Relaxed structures from a DFT study of Sn on Mg's site in MgO (Fm-3m)

They can include metastable forms and reference structures, such as a clean host or a free molecule. Learned potentials proposed many of the starting structures, and made any amorphous part.

A periodic cell (Mg79O80Sn), relaxed in r2SCAN:
160
Lattice="4.2038 8.4076 -8.4076 8.4076 8.4076 4.2038 8.4076 -8.4076 4.2038" pbc="T T T"
Mg 4.202 6.268 -6.269
O 6.302 6.307 -6.307
Mg 6.34 8.408 -6.268
O 8.429 8.408 -6.284
O 8.383 2.121 -4.206
Mg 10.473 2.139 -4.204
O 2.101 4.204 -4.203
Mg 4.201 4.195 -4.193
O 6.301 4.208 -4.203
Mg 8.397 4.212 -4.205
O 10.49 4.228 -4.204
O 4.201 6.287 -4.18
Mg 6.302 6.305 -4.195
O 8.402 6.308 -4.203
Mg 10.502 6.313 -4.203
O 6.32 8.408 -4.18
Mg 8.412 8.408 -4.195
O 10.512 8.408 -4.198
O 8.402 10.508 -4.203
Mg 10.502 10.503 -4.203
O 10.49 12.587 -4.204
Mg 6.305 0 -2.101
O 8.384 0 -2.087
Mg 10.472 0 -2.067
O 2.1 2.101 -2.099
Mg 4.211 2.102 -2.098
O 6.305 2.105 -2.101
Mg 8.399 2.102 -2.105
O 10.51 2.101 -2.104
Mg 12.61 2.139 -2.065
O 14.71 2.101 -2.103
O 4.204 4.2 -2.098
Mg 6.305 4.204 -2.101
O 8.407 4.2 -2.105
Mg 10.508 4.212 -2.102
O 12.61 4.228 -2.083
Mg 14.712 4.212 -2.101
O 6.305 6.303 -2.101
Mg 8.407 6.297 -2.108
O 10.51 6.309 -2.105
Mg 12.611 6.313 -2.094
O 14.71 6.309 -2.102
Mg 16.807 6.305 -2.103
Mg 6.305 8.408 -2.101
O 8.412 8.408 -2.111
Mg 10.519 8.408 -2.106
O 12.616 8.408 -2.105
Mg 14.708 8.408 -2.111
Mg 8.407 10.518 -2.108
O 10.51 10.507 -2.104
Mg 12.611 10.503 -2.094
O 14.71 10.506 -2.102
Mg 16.807 10.51 -2.103
Mg 10.508 12.603 -2.102
O 12.61 12.587 -2.083
Mg 14.712 12.603 -2.101
O 12.609 0 -1.905
Mg 8.411 8.408 -0.066
Mg 6.312 -2.11 0.001
O 8.407 -2.1 -0.004
Mg 10.508 -2.103 0.008
Sn -0.001 0 0
O 2.297 0 0.002
Mg 4.269 0 0.005
O 6.314 0 0.006
Mg 8.398 0 0.006
O 10.487 0 0.022
Mg 2.138 2.139 0.001
O 4.227 2.121 0.003
Mg 6.312 2.11 0.001
O 8.407 2.1 -0.004
Mg 10.507 2.103 0.008
O 12.608 2.121 0.024
Mg 14.71 2.102 0.008
Mg 4.214 4.212 0.002
O 6.309 4.208 0
Mg 8.409 4.195 -0.01
O 10.509 4.204 0
Mg 12.609 4.212 0.011
O 14.709 4.2 0.001
Mg 16.804 4.195 -0.002
Mg 6.308 6.305 -0.008
O 8.41 6.287 -0.023
Mg 10.51 6.305 -0.007
O 12.611 6.308 0.005
Mg 14.706 6.297 0
O 16.791 6.287 -0.002
Mg 18.88 6.268 -0.001
O 10.53 8.408 -0.022
Mg 12.619 8.408 -0.005
O 14.704 8.408 -0.005
Mg 16.749 8.408 -0.004
O 18.72 8.407 -0.001
Mg 10.51 10.51 -0.007
O 12.611 10.508 0.005
Mg 14.706 10.518 0
Mg 12.607 0 0.067
O 8.409 8.407 1.906
O 4.203 -4.204 2.102
Mg 6.306 -4.196 2.102
O 8.408 -4.179 2.083
Mg 10.509 -4.196 2.103
Mg 4.21 -2.103 2.104
O 6.308 -2.099 2.103
Mg 8.407 -2.095 2.095
O 10.508 -2.099 2.105
Mg 12.61 -2.11 2.109
Mg 6.31 0 2.112
O 8.402 0 2.105
Mg 10.499 0 2.107
O 12.605 0 2.111
Mg 4.21 2.103 2.104
O 6.308 2.099 2.103
Mg 8.407 2.095 2.095
O 10.508 2.099 2.105
Mg 12.61 2.11 2.109
O 14.713 2.104 2.102
O 4.203 4.204 2.102
Mg 6.306 4.196 2.102
O 8.408 4.18 2.083
Mg 10.509 4.196 2.103
O 12.611 4.208 2.106
Mg 14.713 4.204 2.102
O 16.814 4.208 2.099
O 6.308 6.307 2.104
Mg 8.408 6.268 2.066
O 10.508 6.307 2.105
Mg 12.619 6.305 2.105
O 14.713 6.303 2.102
Mg 16.807 6.305 2.099
O 18.918 6.307 2.1
Mg 10.546 8.408 2.067
O 12.634 8.408 2.088
O 8.407 -6.108 4.204
O 10.528 -4.179 4.205
Mg 8.407 -4.135 4.204
O 8.407 -2.087 4.204
Mg 10.516 -2.095 4.204
O 12.616 -2.1 4.204
Mg 8.407 0 4.204
O 10.506 0 4.199
Mg 12.605 0 4.196
O 14.698 0 4.181
O 8.407 2.087 4.204
Mg 10.516 2.095 4.204
O 12.616 2.1 4.204
Mg 14.716 2.102 4.196
O 16.817 2.121 4.181
Mg 8.407 4.136 4.204
O 10.528 4.18 4.205
Mg 12.621 4.195 4.206
O 14.717 4.2 4.204
Mg 16.817 4.212 4.194
O 8.407 6.108 4.204
Mg 10.545 6.268 4.205
O 12.634 6.287 4.207
O 12.589 0 6.285
Mg 14.678 0 6.269
O 14.716 2.101 6.307
Mg 16.816 2.139 6.27
